Relaxed surfaces of ZnHf4N2 (R-3m)

Miller indices refer to the conventional cell with roughly a = 3.2 Å, c = 36.3 Å. A slab's termination, or an adsorbate's site, needn't be the most stable one. Unless it was free, the lattice is the bulk crystal's, which may come from another functional.

A (0001) slab with Zn beyond the crystal's formula (4 Hf, 2 N and 2 Zn atoms), relaxed in r2SCAN:
8
Lattice="3.2222 0 0 -1.6111 2.7905 0 0 0 27.0132" pbc="T T F"
Zn 0 0 7.543
Hf 0 1.86 9.651
N 1.611 0.93 10.92
Hf 0 0 12.206
Hf 0 1.86 14.807
N 1.611 0.93 16.093
Hf 0 0 17.362
Zn 0 1.86 19.47

A (0001) slab (4 Hf, 2 N and 1 Zn atoms), relaxed in r2SCAN:
7
Lattice="3.2222 0 0 -1.6111 2.7905 0 0 0 24.4202" pbc="T T F"
Hf 0 0 7.531
N 0 1.86 8.799
Hf 1.611 0.93 10.01
Zn 0 0 12.21
Hf 0 1.86 14.41
N 1.611 0.93 15.621
Hf 0 0 16.89

A (0001) slab (8 Hf, 4 N and 2 Zn atoms), relaxed in r2SCAN:
14
Lattice="3.2222 0 0 0 5.5811 0 0 0 27.0132" pbc="T T F"
Zn 0 5.319 7.62
Hf 0 1.896 9.609
Hf 1.611 4.641 9.683
N 1.611 0.949 10.928
N 0 3.717 10.975
Hf 0 0.014 12.206
Hf 1.611 2.791 12.191
Hf 0 1.847 14.808
Hf 1.611 4.651 14.822
N 0 3.724 16.039
N 1.611 0.911 16.085
Hf 1.611 2.801 17.33
Hf 0 5.545 17.404
Zn 0 2.122 19.394
